Relaxed point defects in W2N3 (Cm)

Each is one defect in a periodic cell, named by the atoms that it adds and removes. Nearby atoms may have rearranged, and its site needn't be the most stable one. Unless it was free, the lattice is the bulk crystal's, which may come from another functional.

Se in place of one N atom (N47SeW32), relaxed in r2SCAN:
80
Lattice="-9.9825 0 -0.0009 1.6808 8.5913 -5.0704 1.6808 -8.5913 -5.0704" pbc="T T T"
W -1.64 0.002 -10.122
N -5.854 -1.377 -8.837
N -0.794 -1.359 -8.782
N 1.765 0.002 -8.788
N -5.854 1.381 -8.837
N -0.794 1.362 -8.782
Se -3.532 0.002 -8.37
W -4.088 -4.279 -7.445
W 0.882 -4.276 -7.424
W -6.664 0.002 -7.424
W -4.088 4.282 -7.445
W 0.882 4.278 -7.423
W -1.325 0.002 -7.33
N -4.91 -5.693 -6.318
N 0.056 -5.709 -6.291
N -7.493 -4.271 -6.27
N -2.492 -4.286 -6.266
N 0.089 -2.855 -6.251
N -4.89 -2.842 -6.287
N -7.4 -1.426 -6.259
N -4.992 0.002 -6.251
N -7.4 1.429 -6.259
N -4.89 2.846 -6.287
N 0.088 2.858 -6.251
N -7.493 4.275 -6.27
N -2.492 4.29 -6.266
N -4.911 5.697 -6.318
N 0.056 5.713 -6.291
N -2.322 -1.411 -6.23
N 0.15 0.002 -6.185
N -2.322 1.414 -6.23
W -5.802 -4.27 -5.097
W -0.816 -4.291 -5.071
W -5.802 4.274 -5.097
W -0.816 4.295 -5.071
W -5.833 -7.068 -5.04
W -0.791 -7.138 -4.962
W -8.29 -5.727 -4.975
W -3.281 -5.741 -4.964
W -8.241 0.002 -5.016
W -3.267 0.002 -5.046
W -8.291 5.731 -4.974
W -3.281 5.744 -4.964
W -5.833 7.071 -5.04
W -0.791 7.141 -4.962
W -8.252 -2.847 -4.935
W -3.259 -2.841 -4.948
W -0.744 -1.454 -4.895
W -5.746 -1.444 -4.945
W -5.746 1.447 -4.945
W -0.744 1.457 -4.894
W -3.259 2.845 -4.949
W -8.252 2.85 -4.935
N -4.991 -5.638 -3.773
N -4.992 5.641 -3.773
N 0.003 -5.659 -3.738
N -7.38 -4.299 -3.725
N -2.403 -4.304 -3.717
N 0.027 -2.954 -3.702
N -4.961 -2.937 -3.732
N -7.436 -1.375 -3.697
N -2.466 -1.366 -3.7
N -4.874 0.002 -3.709
N 0.128 0.002 -3.676
N -7.436 1.379 -3.697
N -2.466 1.369 -3.7
N -4.961 2.94 -3.732
N 0.027 2.957 -3.702
N -7.38 4.302 -3.724
N -2.403 4.307 -3.717
N 0.004 5.662 -3.738
W -3.306 0.001 -2.351
W -8.273 0.002 -2.341
N -9.145 -1.435 -1.251
N -9.145 1.438 -1.251
N -4.121 -1.425 -1.198
N -6.673 0.002 -1.179
N -1.703 0.002 -1.194
N -4.121 1.429 -1.198
W -0.031 0.002 -0.024
